Relaxed structures from a DFT study of one Ir atom on free-standing graphene with a divacancy

They can include metastable forms and reference structures, such as a clean host or a free molecule. Learned potentials proposed many of the starting structures, and made any amorphous part.

A slab (C70Ir, net moment 3 μB), relaxed in r2SCAN+rVV10:
71
Lattice="14.7285 0 0 -7.3642 12.7552 0 0 0 14" pbc="T T F"
C 1.857 4.642 6.447
C 4.313 4.614 6.402
C 1.837 6.045 6.395
C 4.297 6.022 6.371
C 0.601 6.749 6.448
C 3.065 6.734 6.371
C 5.524 6.711 6.418
C 3.049 8.142 6.423
C 5.543 2.482 6.539
C 3.087 3.931 6.454
C 5.54 3.894 6.459
C 6.771 4.592 6.48
C -0.625 6.045 6.519
C 6.76 6.007 6.466
C 7.985 6.71 6.544
C 5.504 8.113 6.489
C 0.59 8.164 6.478
C 4.274 8.824 6.496
C 1.821 8.861 6.475
C 6.748 0.356 6.639
C 4.311 1.789 6.604
C 6.769 1.77 6.595
C 3.104 2.527 6.583
C 8.005 2.467 6.607
C 8.001 3.882 6.56
C 0.633 3.955 6.572
C -0.61 4.632 6.585
C 9.23 4.587 6.596
C -3.068 6.024 6.609
C 9.216 6.005 6.583
C 10.43 6.732 6.616
C -1.854 6.75 6.57
C 7.97 8.123 6.621
C -1.869 8.169 6.591
C 6.728 8.799 6.62
C -0.64 8.873 6.558
C 4.257 10.227 6.632
C -0.644 10.289 6.608
C 1.819 10.274 6.564
C 0.592 10.986 6.606
C 3.05 10.966 6.641
C 0.613 12.4 6.646
C 9.222 0.341 6.688
C 4.272 0.375 6.705
C 9.236 1.755 6.682
C 10.48 2.452 6.728
C -1.814 3.893 6.688
C 10.462 3.878 6.665
C 11.679 4.598 6.651
C -4.318 8.157 6.661
C -3.1 8.878 6.666
C 9.176 8.863 6.712
C -3.119 10.303 6.725
C -1.875 11 6.676
C -1.861 12.414 6.673
C 3.089 12.381 6.734
C 1.893 1.862 6.777
C 0.659 2.576 6.776
C 6.702 10.178 6.827
C 5.468 10.893 6.828
C -4.352 11.013 6.848
C 11.708 0.309 6.876
C 11.713 1.742 6.851
C 12.951 2.468 6.852
C -5.589 10.288 6.871
C -4.346 12.447 6.852
C 1.841 0.479 7.021
C -0.511 1.843 7.033
C 7.875 10.913 7.068
C 5.521 12.278 7.058
Ir 0.003 0.007 7.629

A slab (C70Ir, net moment 3 μB), relaxed in r2SCAN+rVV10:
71
Lattice="14.7285 0 0 -7.3642 12.7552 0 0 0 14" pbc="T T F"
C 4.311 4.613 6.429
C 1.838 6.047 6.425
C 4.296 6.021 6.396
C 3.066 6.735 6.396
C 5.524 6.709 6.426
C 3.051 8.142 6.432
C 5.54 2.48 6.538
C 3.085 3.932 6.485
C 5.538 3.893 6.471
C 8 3.881 6.546
C 1.856 4.645 6.479
C 6.769 4.59 6.48
C -0.624 6.049 6.53
C 6.759 6.004 6.466
C 7.985 6.707 6.531
C 0.602 6.752 6.466
C 5.505 8.111 6.482
C 0.592 8.166 6.482
C 4.276 8.824 6.489
C -0.638 8.875 6.547
C 1.823 8.863 6.473
C 1.821 10.275 6.542
C 6.747 0.355 6.612
C 4.306 1.787 6.605
C 6.767 1.768 6.577
C 9.237 1.755 6.65
C 3.1 2.527 6.6
C 8.004 2.465 6.585
C 10.462 3.878 6.645
C 0.631 3.96 6.594
C -0.61 4.637 6.599
C 9.229 4.585 6.579
C 11.678 4.6 6.638
C -3.068 6.025 6.597
C 9.216 6.004 6.566
C 10.43 6.731 6.597
C -1.854 6.752 6.566
C 7.971 8.119 6.6
C -4.317 8.155 6.638
C -1.868 8.17 6.579
C 6.73 8.796 6.596
C -3.1 8.878 6.644
C 4.262 10.229 6.604
C -0.643 10.29 6.585
C -1.875 11.001 6.649
C 0.594 10.987 6.579
C 3.055 10.968 6.609
C -1.864 12.414 6.649
C 0.615 12.401 6.613
C 9.225 0.342 6.651
C 4.267 0.373 6.69
C 10.481 2.453 6.7
C -1.815 3.897 6.685
C 9.177 8.858 6.685
C -3.119 10.303 6.699
C 3.094 12.383 6.693
C 11.715 0.313 6.828
C 11.714 1.745 6.821
C 1.886 1.862 6.78
C 12.95 2.474 6.845
C 0.654 2.581 6.791
C 6.707 10.175 6.793
C -5.588 10.282 6.844
C 5.476 10.894 6.783
C -4.352 11.01 6.819
C -4.353 12.443 6.826
C 1.83 0.475 6.993
C -0.517 1.85 7.041
C 7.879 10.905 7.041
C 5.531 12.281 6.994
Ir -0.001 0 7.604
